Relaxed surfaces of Zn2SnGeAs4 (I-4)

Miller indices refer to the conventional cell with roughly a = 5.9 Å, c = 11.6 Å. A slab's termination, or an adsorbate's site, needn't be the most stable one. Unless it was free, the lattice is the bulk crystal's, which may come from another functional.

A (001) slab (24 As, 6 Ge, 6 Sn and 12 Zn atoms), relaxed in r2SCAN+rVV10 with the first 28 atoms held:
48
Lattice="5.7433 0 0 0 11.4865 0 0 0 31.4501" pbc="T T F"
Sn 0 0 11.373
Zn 2.872 2.872 11.373
Sn 0 5.743 11.373
Zn 2.872 8.615 11.373
As 1.517 1.501 12.863
As 4.227 4.243 12.863
As 1.517 7.244 12.863
As 4.227 9.986 12.863
Ge 2.872 0 14.235
Zn 0 2.872 14.235
Ge 2.872 5.743 14.235
Zn 0 8.615 14.235
As 4.372 1.355 15.606
As 1.371 4.388 15.606
As 4.372 7.098 15.606
As 1.371 10.131 15.606
Zn 0 0 17.096
Sn 2.872 2.872 17.096
Zn 0 5.743 17.096
Sn 2.872 8.615 17.096
As 1.355 1.371 18.587
As 4.388 4.372 18.587
As 1.355 7.114 18.587
As 4.388 10.115 18.587
Zn 2.872 0 19.958
Ge 0 2.872 19.958
Zn 2.872 5.743 19.958
Ge 0 8.615 19.958
As 1.947 2.057 6.982
As 3.85 3.74 6.996
Ge 0.034 2.9 8.396
Zn 2.578 0.467 8.684
Zn 3.277 5.348 8.705
Ge 0.697 7.97 8.692
As 4.31 7.306 9.804
As 1.483 10.019 9.776
As 4.369 1.546 9.903
As 1.444 4.261 9.895
As 4.363 1.462 21.309
As 1.446 9.954 21.319
As 1.456 4.21 21.432
As 4.341 7.202 21.396
Zn 2.573 2.385 22.598
Zn 3.261 9.017 22.611
Sn 0.801 6.419 22.71
Sn 0.032 11.458 22.947
As 2.048 0.894 24.405
As 3.747 10.543 24.401

A (102) slab (24 As, 6 Ge, 6 Sn and 12 Zn atoms), relaxed in r2SCAN+rVV10 with the first 16 atoms held:
48
Lattice="5.7433 0 0 0 16.2163 0 0 0 24.6019" pbc="T T F"
As 1.371 6.068 11.194
As 1.517 2.087 11.289
Zn 0 4.026 11.293
Zn 0 8.08 11.293
Ge 0 12.134 11.293
As 1.501 14.062 11.308
Sn 0 16.188 11.293
As 1.355 10.103 11.381
As 4.243 12.142 13.221
Ge 2.872 1.992 13.32
As 4.372 3.92 13.335
Sn 2.872 6.046 13.32
As 4.388 8.161 13.317
Zn 2.872 10.1 13.32
Zn 2.872 14.154 13.32
As 4.227 16.177 13.408
As 1.567 10.142 6.894
As 1.543 1.844 7.023
As 1.598 14.223 7.007
As 1.721 6.114 7.106
Zn 0.414 8.161 7.646
Zn 0.463 12.151 7.644
Sn 0.341 4.017 7.719
Ge 0.398 16.067 7.733
Zn 2.83 1.985 9.193
Sn 2.791 10.132 9.158
Zn 2.81 14.121 9.204
As 4.212 16.179 9.17
Ge 2.878 6.112 9.261
As 4.359 8.027 9.277
As 4.378 12.231 9.253
As 4.16 4.02 9.399
As 1.354 2.055 15.252
As 1.422 14.249 15.299
Zn 5.727 0.024 15.376
Ge 5.692 8.053 15.427
As 1.505 9.95 15.353
Sn 5.736 12.048 15.374
Zn 5.621 4.062 15.47
As 1.349 6.033 15.464
Ge 3.211 14.143 16.843
Zn 3.311 6.095 16.946
Sn 3.305 2.062 16.962
Zn 3.279 10.002 16.971
As 4.587 8.069 17.549
As 4.31 12.164 17.593
As 4.477 16.027 17.577
As 4.534 4.109 17.716

A (121) slab (20 As, 5 Ge, 5 Sn and 10 Zn atoms), relaxed in r2SCAN+rVV10 with the first 15 atoms held:
40
Lattice="7.0178 0 0 0.0325 10.734 0 0 0 26.6022" pbc="T T F"
As 2.369 8.543 11.157
Ge 3.509 2.305 11.526
As 1.222 1.554 11.944
Sn 2.35 6.139 12.152
As 6.918 5.331 12.495
Zn 1.191 9.973 12.779
As 5.909 9.127 13.013
Zn 7.018 3.073 13.405
As 4.687 2.412 13.663
Ge 5.859 6.907 14.032
As 3.572 6.156 14.45
Sn 4.668 0.007 14.658
As 2.25 9.933 15.001
Zn 3.509 3.841 15.285
As 1.209 2.995 15.52
Sn 4.917 6.703 7.141
As 2.276 6.919 7.356
As 1.01 10.532 7.801
As 6.816 3.924 8.338
Zn 3.083 0.393 8.563
Zn 1.927 4.908 8.693
Ge 1.209 8.355 8.994
As 5.912 7.677 9.385
Sn 0.125 1.668 9.523
As 4.752 0.72 10.154
Zn 5.975 5.314 10.186
As 3.592 4.52 10.476
Zn 4.702 9.105 10.887
Zn 2.482 7.709 16.028
As 0.086 7.049 16.192
Ge 1.162 0.847 16.631
As 5.869 10.661 17.041
Sn 0.157 4.631 17.162
As 4.785 3.733 17.434
Zn 5.385 8.221 17.421
Zn 4.249 1.465 18.021
Ge 3.334 5.269 18.439
As 3.279 7.62 18.43
As 2.016 1.435 18.917
As 1.535 3.873 19.328

A (211) slab (20 As, 5 Ge, 5 Sn and 10 Zn atoms), relaxed in r2SCAN+rVV10 with the first 15 atoms held:
40
Lattice="7.0178 0 0 -0.0325 10.734 0 0 0 26.5057" pbc="T T F"
As 2.298 10.081 10.942
Zn 0 0 11.221
As 1.096 6.071 11.62
Ge 5.826 6.9 11.847
As 0.1 2.249 12.152
Sn 4.668 3.066 12.474
As 5.776 9.198 12.675
Zn 3.476 9.966 13.1
As 4.648 5.479 13.448
Zn 2.318 6.132 13.727
As 3.446 1.469 14.126
Ge 1.159 2.298 14.353
As 2.417 8.381 14.658
Sn 6.985 9.198 14.98
As 1.109 4.596 15.182
As 2.193 0.063 7.209
As 1.425 8.419 7.458
Sn 0.187 1.581 7.975
As 0.26 4.09 8.109
Zn 6.268 8.439 8.514
Zn 5.128 4.39 9.074
As 5.601 10.679 9.12
Ge 3.368 0.75 9.332
As 4.817 6.799 9.597
Sn 2.312 7.728 9.874
As 3.393 3.089 10.113
Zn 1.044 3.851 10.512
Zn 5.834 5.282 15.583
As 6.951 0.885 15.947
Zn 4.534 1.462 16.363
As 5.607 7.576 16.503
Ge 3.365 8.561 16.942
As 4.762 3.812 17.163
Sn 2.271 4.524 17.563
Zn 1.571 1.035 17.794
Zn 0.348 7.461 18.018
As 3.641 10.662 18.079
As 2.519 6.968 18.653
Ge 5.652 2.841 19.213
As 1.069 2.944 19.267

A (116) slab (24 As, 6 Ge, 6 Sn and 12 Zn atoms), relaxed in r2SCAN+rVV10 with the first 16 atoms held:
48
Lattice="8.1222 0 0 0 13.4607 0 0 0 23.4429" pbc="T T F"
As 0.011 2.489 10.593
As 4.05 2.302 10.681
As 2.133 9.166 10.75
As 5.989 9.187 10.74
Zn 0 4.867 11.123
Sn 4.061 4.867 11.123
Zn 2.031 11.597 11.123
Ge 6.092 11.597 11.123
As 4.072 12.274 12.32
As 8.111 12.087 12.408
As 1.928 5.511 12.467
As 6.194 5.49 12.476
Sn 0 1.191 12.849
Zn 4.061 1.191 12.849
Ge 2.031 7.922 12.849
Zn 6.092 7.922 12.849
As 0.735 9.706 7.013
As 2.769 2.939 7.141
As 3.217 9.61 7.069
As 5.261 2.992 7.195
Zn 2.089 5.067 8.05
Sn 3.889 11.863 8.047
Ge 5.858 5.105 8.093
Zn 0.047 11.75 8.051
As 8.037 5.916 8.84
As 3.988 6.356 8.894
As 6.166 12.799 8.925
As 1.847 13.005 9.053
Zn 6.054 1.857 9.35
Ge 2.102 1.964 9.334
Sn 0.035 8.585 9.32
Zn 4.045 8.794 9.326
As 0.008 8.521 14.098
As 4.065 8.513 14.092
As 2.139 1.801 14.22
As 5.98 1.875 14.171
Zn 2.08 4.261 14.706
Ge 6.051 4.306 14.654
Zn 8.01 10.935 14.681
Sn 4.141 11.109 14.695
Zn 6.674 0.131 15.724
Zn 3.675 6.779 15.685
Ge 1.097 0.222 15.791
As 8.037 4.54 16.031
Sn 0.911 6.892 16.021
As 1.947 11.523 16.027
As 4.129 4.532 16.105
As 6.166 11.343 16.246

A (110) slab (12 As, 3 Ge, 3 Sn and 6 Zn atoms), relaxed in r2SCAN+rVV10 with the first 8 atoms held:
24
Lattice="7.0178 0 0 -2.3176 6.6241 0 0 0 24.547" pbc="T T F"
As 1.128 4.165 11.201
Zn 3.509 0 11.304
Ge -1.159 3.312 11.304
As 5.809 0.872 11.407
Zn 0 0 13.334
As 2.331 0.71 13.346
Sn 2.35 3.312 13.334
As 4.8 4.19 13.323
As 5.892 0.744 7.028
As 1.312 4.124 6.955
Zn -0.777 3.119 7.701
Ge 1.488 6.335 7.704
Zn 2.275 3.418 9.142
Sn 0.031 0 9.258
As 2.46 0.951 9.26
As 4.659 4.021 9.306
As 5.786 0.926 15.277
Ge 3.521 0.002 15.373
Zn 5.784 3.412 15.477
As 1.127 4.181 15.471
Zn 2.743 3.156 16.934
Sn -2.063 6.305 16.979
As 2.565 0.769 17.472
As 4.858 3.92 17.744

A (323) slab (28 As, 7 Ge, 7 Sn and 14 Zn atoms), relaxed in r2SCAN+rVV10 with the first 22 atoms held:
56
Lattice="10.734 0 0 -4.5669 11.9648 0 0 0 24.4581" pbc="T T F"
As 3.785 3.434 10.278
Zn 0.779 7.17 10.447
As 0.004 4.835 10.513
Zn -3.052 8.446 10.815
As 7.023 6.11 11.03
Ge 3.852 9.722 11.182
As 3.016 7.44 11.438
Sn 0.021 10.997 11.55
As -0.803 8.537 11.748
Zn 0.758 0.308 11.917
As 6.15 9.937 11.983
Zn 7.661 1.584 12.285
As 2.434 11.213 12.5
Ge 3.831 2.86 12.652
As 2.995 0.578 12.908
Sn 0 4.135 13.02
As 9.91 1.675 13.218
Zn 6.903 5.411 13.387
As 6.129 3.075 13.453
Zn 3.073 6.687 13.755
As 2.413 4.351 13.97
Ge -0.758 7.962 14.122
As 7.775 5.393 7.409
As 5.417 6.22 7.464
Sn -1.459 7.529 7.792
As 1.054 7.433 7.934
Ge -2.163 11.692 7.872
Zn 5.536 8.566 8.103
Sn 9.307 0.754 8.186
Zn 1.471 9.73 8.412
As -2.979 9.427 8.517
As 3.85 10.21 8.791
As 0.072 11.626 9.003
As 0.902 0.813 9.537
Zn 5.476 1.884 9.471
Ge 8.366 4.593 9.722
Zn 1.449 3.081 9.788
As 7.794 2.214 9.897
Sn 4.678 5.919 9.991
As -1.611 5.671 14.347
Sn 5.984 9.261 14.54
As 5.321 6.718 14.702
Zn 2.094 10.431 14.787
As 1.496 8.095 14.96
As 4.583 0.026 15.105
Ge 9.743 0.992 15.592
As -2.375 9.085 15.669
Sn 5.717 2.337 15.896
As 4.297 10.718 15.944
Zn -2.241 11.517 15.872
Zn 2.289 3.052 16.073
Zn 8.746 4.178 16.111
Ge 4.147 6.245 16.765
As 1.005 1.227 16.942
As 8.114 2.165 17.085
As 4.204 3.893 17.39

A (305) slab (56 As, 14 Ge, 14 Sn and 28 Zn atoms), relaxed in r2SCAN+rVV10 with the first 42 atoms held:
112
Lattice="11.4865 0 0 -2.8716 22.3823 0 0 0 24.5602" pbc="T T F"
Zn 0 8.428 10.444
Zn 5.743 8.428 10.444
As 1.517 6.496 10.616
As 7.26 6.496 10.616
Sn 0 4.391 10.812
Sn 5.743 4.391 10.812
As 1.501 2.274 11.019
As 7.244 2.274 11.019
Ge 0 0.353 11.179
Ge 5.743 0.353 11.179
As -1.517 20.721 11.45
As 4.227 20.721 11.45
Zn 2.872 18.698 11.546
Zn 8.615 18.698 11.546
As -1.501 16.686 11.629
As 4.243 16.686 11.629
Zn 2.872 14.661 11.913
Zn 8.615 14.661 11.913
As -1.355 12.729 12.085
As 4.388 12.729 12.085
Sn 2.872 10.623 12.28
Sn 8.615 10.623 12.28
As 4.372 8.507 12.488
As 10.115 8.507 12.488
Ge 2.872 6.586 12.647
Ge 8.615 6.586 12.647
As 4.227 4.571 12.919
As 9.97 4.571 12.919
Zn 2.872 2.548 13.014
Zn 8.615 2.548 13.014
As 4.243 0.536 13.098
As 9.986 0.536 13.098
Zn 0 20.893 13.382
Zn 5.743 20.893 13.382
As 1.517 18.962 13.554
As 7.26 18.962 13.554
Sn 0 16.856 13.749
Sn 5.743 16.856 13.749
As 1.501 14.74 13.956
As 7.244 14.74 13.956
Ge 0 12.818 14.116
Ge 5.743 12.818 14.116
As -1.159 20.237 6.94
As -1.168 16.331 7.53
As 4.522 16.55 7.547
As 3.549 20.983 7.56
As -1.344 12.13 7.824
As 4.414 12.205 7.834
Zn -2.723 21.662 7.799
Zn 9.042 18.388 7.9
Zn 3.173 18.571 8.049
As 10.259 8.342 8.224
As 4.517 8.364 8.22
Sn 8.9 14.321 8.326
Sn 3.166 14.432 8.3
As 4.606 4.333 8.456
As 10.319 4.329 8.49
Ge 9.014 10.22 8.74
Ge 3.282 10.264 8.73
As 4.76 0.021 8.893
Zn 3.388 6.368 9.05
As 10.07 0.368 9.144
Zn 9.144 6.362 9.064
Zn 8.943 2.612 9.333
Zn 3.137 2.749 9.33
Sn -0.01 20.571 9.287
Sn 5.552 20.668 9.265
As 7.185 18.572 9.464
As 1.39 18.41 9.638
Ge -0.053 16.495 9.704
Ge 5.728 16.628 9.684
Zn -0.089 12.441 10.002
Zn 5.663 12.481 10.013
As 1.279 14.471 10.014
As 7 14.544 10.01
As 1.358 10.463 10.144
As 7.094 10.479 10.15
As 1.353 10.803 14.401
As 7.098 10.803 14.405
As 1.352 6.825 14.565
As 7.111 6.838 14.584
Zn -0.135 8.843 14.605
Zn 5.609 8.85 14.602
Zn -0.016 4.811 14.873
Zn 5.708 4.851 14.859
As 1.415 2.797 14.978
As 7.149 2.885 14.952
Ge 3.296 19.009 15.126
Sn 5.912 0.588 15.16
Sn -0.045 0.59 15.283
As -1.522 20.745 15.332
Zn 3.328 14.879 15.52
Zn 9.115 14.923 15.538
As 4.622 20.945 15.691
Zn 3.329 11.018 15.853
Zn 9.083 10.977 15.85
As -1.397 17.103 15.927
Ge 8.296 18.837 15.881
As 4.361 17.057 15.983
As -1.122 12.984 16.218
As 4.637 13.008 16.236
Sn 3.283 7.044 16.268
Sn 9.071 6.967 16.281
Ge 9.004 2.828 16.436
Ge 3.258 2.956 16.46
Zn -0.027 21.895 16.658
As 4.535 9.126 16.844
As 10.281 9.086 16.845
As 9.64 0.699 17.136
As 10.236 4.771 17.077
As 4.484 4.876 17.09
As 4.433 1.073 17.379

A (233) slab (28 As, 7 Ge, 7 Sn and 14 Zn atoms), relaxed in r2SCAN+rVV10 with the first 21 atoms held:
56
Lattice="10.734 0 0 4.5669 11.9648 0 0 0 24.3799" pbc="T T F"
Sn 4.588 0.967 10.258
As 6.177 9.361 10.373
Zn 5.324 11.657 10.625
As 12.896 8.05 10.757
Zn 12.228 10.381 10.993
As 9.155 6.784 11.29
Ge 8.397 9.105 11.36
As 5.382 5.365 11.55
Sn 4.567 7.829 11.728
As 12.323 4.258 11.843
Zn 11.47 6.554 12.095
As 8.308 2.947 12.227
Zn 7.64 5.278 12.463
As 4.567 1.681 12.76
Ge 3.809 4.002 12.83
As 0.794 0.262 13.02
Sn 10.713 2.727 13.198
As 12.302 11.12 13.313
Zn 6.882 1.451 13.565
As 8.287 9.809 13.697
Zn 3.052 0.175 13.932
As 4.055 8.687 7.085
As 11.116 7.204 7.206
As 7.061 6.097 7.448
Sn 4.389 11.303 7.656
Zn 10.379 9.105 8.291
Zn 6.023 8.006 8.351
As 10.044 3.501 8.476
Ge 13.26 7.332 8.462
As 6.318 2.297 8.752
As 3.342 5.047 8.849
Sn 9.278 5.976 8.757
Zn 5.762 4.698 8.947
As 2.155 1.118 9.284
Zn 1.544 3.492 9.471
As 13.729 11.864 9.791
Ge 8.489 2.261 9.876
As 9.958 10.466 10.14
As 4.514 8.554 14.289
Ge 14.438 10.912 14.391
As 11.325 7.012 14.522
Zn 6.888 8.067 14.571
Sn 10.741 9.552 14.669
As 7.629 5.828 14.862
Zn 2.913 6.856 14.918
As 3.746 4.623 15.177
As 10.739 3.318 15.758
As 6.851 2.36 15.89
Zn 2.425 2.727 15.955
Ge 9.842 5.696 16.016
Zn 9.089 1.626 16.32
As 3.097 0.468 16.48
Ge 5.444 0.594 16.512
Sn 5.969 4.754 16.663
As 13.806 11.224 16.783
As 11.39 10.603 17.043

A (102) slab (48 As, 12 Ge, 12 Sn and 24 Zn atoms), relaxed in r2SCAN+rVV10 with the first 48 atoms held:
96
Lattice="5.7433 0 0 0 32.4326 0 0 0 26.4421" pbc="T T F"
As 1.371 6.068 11.194
As 1.371 22.284 11.194
As 1.517 2.087 11.289
Zn 0 4.026 11.293
Zn 0 8.08 11.293
Ge 0 12.134 11.293
As 1.501 14.062 11.308
Sn 0 16.188 11.293
As 1.517 18.303 11.289
Zn 0 20.242 11.293
Zn 0 24.296 11.293
Ge 0 28.35 11.293
As 1.501 30.278 11.308
Sn 0 32.404 11.293
As 1.355 10.103 11.381
As 1.355 26.319 11.381
As 4.243 12.142 13.221
As 4.243 28.359 13.221
Ge 2.872 1.992 13.32
As 4.372 3.92 13.335
Sn 2.872 6.046 13.32
As 4.388 8.161 13.317
Zn 2.872 10.1 13.32
Zn 2.872 14.154 13.32
Ge 2.872 18.208 13.32
As 4.372 20.136 13.335
Sn 2.872 22.262 13.32
As 4.388 24.377 13.317
Zn 2.872 26.316 13.32
Zn 2.872 30.37 13.32
As 4.227 16.177 13.408
As 4.227 32.393 13.408
As 1.371 2 15.248
As 1.371 18.216 15.248
Zn 0 4.012 15.347
Ge 0 8.066 15.347
Sn 0 12.12 15.347
As 1.517 14.235 15.344
Zn 0 16.174 15.347
Zn 0 20.228 15.347
Ge 0 24.282 15.347
Sn 0 28.336 15.347
As 1.517 30.451 15.344
Zn 0 32.39 15.347
As 1.355 6.035 15.435
As 1.501 9.994 15.362
As 1.355 22.251 15.435
As 1.501 26.21 15.362
As 1.57 10.168 6.896
As 1.57 1.959 7.004
As 1.618 14.222 7.016
As 1.688 30.577 6.972
As 1.733 6.169 7.096
As 1.598 18.068 7.055
As 1.775 22.245 7.084
Sn 0.021 20.19 7.161
Zn 0.408 8.206 7.648
Sn 0.319 4.111 7.704
Zn 0.473 12.181 7.658
Ge 0.447 16.103 7.731
Ge 0.43 32.426 7.706
Zn 0.068 23.584 7.936
Zn 0.205 29.07 7.942
Sn 2.403 26.346 8.883
As 4.244 32.425 9.144
Zn 2.829 2.006 9.205
Sn 2.793 10.16 9.159
Zn 2.826 14.156 9.195
As 4.233 16.21 9.162
Zn 2.84 18.263 9.204
Zn 2.868 30.348 9.237
Ge 2.874 6.139 9.263
As 4.36 8.047 9.277
As 4.383 12.251 9.261
As 4.273 20.226 9.346
Ge 2.878 22.213 9.275
As 4.251 28.305 9.334
As 4.158 4.042 9.394
As 4.146 24.31 9.398
Zn 3.354 6.088 16.884
Zn 3.312 9.986 16.94
Ge 3.271 14.121 16.921
Sn 3.336 18.256 16.943
Zn 3.345 22.27 16.892
Zn 3.243 25.976 17.025
Sn 3.158 2.098 17.282
As 4.634 8.058 17.48
As 4.705 24.201 17.532
Ge 2.517 30.301 17.499
As 4.364 31.999 17.461
As 4.633 4.122 17.593
As 4.373 12.13 17.606
As 4.53 16.026 17.589
As 4.602 20.304 17.617
As 4.275 28.468 17.622
As 5.656 30.277 18.747

A (305) slab (28 As, 7 Ge, 7 Sn and 14 Zn atoms), relaxed in r2SCAN+rVV10 with the first 21 atoms held:
56
Lattice="5.7433 0 0 -2.8716 22.3823 0 0 0 24.4767" pbc="T T F"
Zn 0 20.893 10.361
As 1.517 18.962 10.533
Sn 0 16.856 10.728
As 1.501 14.74 10.935
Ge 0 12.818 11.095
As 1.355 10.804 11.366
As 1.371 6.769 11.546
Zn 0 8.781 11.462
Zn 0 4.744 11.829
As 1.517 2.812 12.001
Sn 0 0.706 12.197
As -1.371 20.973 12.404
Ge 2.872 19.051 12.564
As -1.517 17.036 12.835
Zn 2.872 15.014 12.931
As -1.501 13.001 13.014
Zn 2.872 10.976 13.298
As 4.388 9.045 13.47
Sn 2.872 6.939 13.665
As 4.372 4.823 13.873
Ge 2.872 2.902 14.032
As 1.605 6.68 7.444
As 0.679 11.135 7.487
As 1.524 2.312 7.757
Zn 0.27 8.72 7.956
As -1.235 20.835 8.146
Sn 0.259 4.551 8.186
As -1.151 16.776 8.394
Ge 0.404 0.364 8.655
As -1.021 12.548 8.826
Zn -2.349 18.826 8.968
Sn 2.714 10.809 9.185
Zn 3.215 15.062 9.233
As 4.182 8.637 9.487
Ge 2.792 6.682 9.595
Zn 2.793 2.572 9.925
As 4.123 4.636 9.904
As 4.22 0.566 10.066
As 4.222 0.882 14.322
As 1.366 19.291 14.499
Zn -0.139 21.309 14.517
Zn -0.017 17.291 14.779
As 1.461 15.303 14.906
Sn 0.107 13.062 15.098
As 1.383 10.801 15.268
Zn 0.482 5.004 15.464
Zn 0.455 1.093 15.765
Ge -0.351 8.945 15.786
As 1.438 7.191 15.86
As 1.758 3.077 16.144
Sn -2.44 19.492 16.204
Ge 3.28 15.382 16.425
Zn 2.972 11.796 16.616
As -1.2 21.584 16.767
As -1.227 17.309 17.014
As -1.306 13.483 17.348

A (100) slab (16 As, 4 Ge, 4 Sn and 8 Zn atoms), relaxed in r2SCAN+rVV10:
32
Lattice="5.7433 0 0 0 11.4467 0 0 0 25.928" pbc="T T F"
As 1.002 10.749 7.132
As 5.147 1.217 7.229
Sn 3.003 0.208 8.649
Ge 0.446 2.965 8.792
Zn 0.378 9.145 8.855
Zn 2.181 4.835 9.012
As 1.478 7.14 9.85
As 4.293 4.069 9.963
As 4.267 9.922 10.166
As 1.521 1.486 10.378
Sn 5.642 5.72 11.466
Ge 2.803 8.496 11.48
Zn 0.028 11.377 11.481
Zn 2.999 2.867 11.672
As 4.486 1.435 12.938
As 1.389 9.949 12.896
As 1.482 4.225 13.032
As 4.129 7.159 12.99
Zn 5.616 8.591 14.256
Ge 0.069 2.773 14.448
Zn 2.843 5.653 14.447
Sn 2.973 11.443 14.462
As 1.351 7.21 15.55
As 4.348 4.199 15.762
As 4.322 9.792 15.965
As 1.394 1.417 16.078
Zn 0.69 10.558 16.916
Zn 2.494 3.421 17.073
Ge 2.426 8.688 17.136
Sn 5.612 5.932 17.279
As 3.468 6.941 18.699
As 1.87 5.025 18.796
